Relaxed point defects in Fe4Ni5Al10 (R-3m)

Each is one defect in a periodic cell, named by the atoms that it adds and removes. Nearby atoms may have rearranged, and its site needn't be the most stable one. Unless it was free, the lattice is the bulk crystal's, which may come from another functional.

One Fe vacancy (Al40Fe15Ni20, net moment 0.6 μB), relaxed in r2SCAN:
75
Lattice="8.0676 0 0 -12.1014 6.9867 0 -20.169 11.6446 16.373" pbc="T T T"
Al -4.034 2.329 0.746
Al 0 2.33 0.727
Al -10.083 5.822 0.727
Al -6.052 5.822 0.727
Ni -8.068 4.658 1.66
Ni -4.034 4.675 1.706
Ni -14.103 8.143 1.706
Ni -10.1 8.143 1.706
Al -6.048 3.492 2.372
Al -2.019 3.492 2.372
Al -12.101 6.987 2.419
Al -8.068 6.989 2.372
Ni -4.034 2.329 3.196
Ni 0 2.359 3.166
Ni -10.059 5.807 3.166
Ni -6.076 5.807 3.166
Al -8.068 4.658 4.116
Al -4.034 4.7 4.13
Al -14.082 8.13 4.13
Al -10.121 8.13 4.13
Fe -6.048 3.492 4.853
Fe -2.019 3.492 4.853
Fe -8.068 6.99 4.853
Al -10.089 5.825 5.691
Al -6.046 5.825 5.691
Al -16.135 9.316 5.695
Al -12.101 9.311 5.691
Fe -14.122 8.153 6.578
Fe -10.081 8.153 6.578
Fe -20.169 11.645 6.568
Fe -16.135 11.64 6.578
Al -12.101 6.987 7.331
Al -8.068 6.98 7.341
Al -18.158 10.484 7.341
Al -14.112 10.484 7.341
Ni -10.092 5.827 8.179
Ni -6.043 5.827 8.179
Ni -16.135 9.316 8.2
Ni -12.101 9.307 8.179
Al -20.169 11.645 9.041
Al -14.117 8.15 9.058
Al -10.086 8.15 9.058
Al -16.135 11.647 9.058
Fe -12.101 6.987 9.815
Fe -8.068 6.987 9.808
Fe -18.152 10.48 9.808
Fe -14.118 10.48 9.808
Al -16.135 9.316 10.671
Al -12.101 9.315 10.666
Al -22.187 12.809 10.666
Al -18.151 12.809 10.666
Fe -20.169 11.645 11.517
Fe -16.135 11.645 11.525
Fe -26.22 15.138 11.525
Fe -22.186 15.138 11.525
Al -18.153 10.481 12.244
Al -14.117 10.481 12.244
Al -24.203 13.973 12.25
Al -20.169 13.972 12.244
Ni -22.186 12.809 13.176
Ni -18.152 12.809 13.176
Ni -28.237 16.302 13.174
Ni -24.203 16.303 13.176
Al -20.169 11.645 13.988
Al -16.135 11.646 13.992
Al -26.219 15.137 13.992
Al -22.187 15.137 13.992
Ni -18.154 10.481 14.679
Ni -14.116 10.481 14.679
Ni -24.203 13.973 14.693
Ni -20.169 13.971 14.679
Al -22.186 12.809 15.643
Al -18.152 12.809 15.643
Al -28.237 16.302 15.627
Al -24.203 16.303 15.643
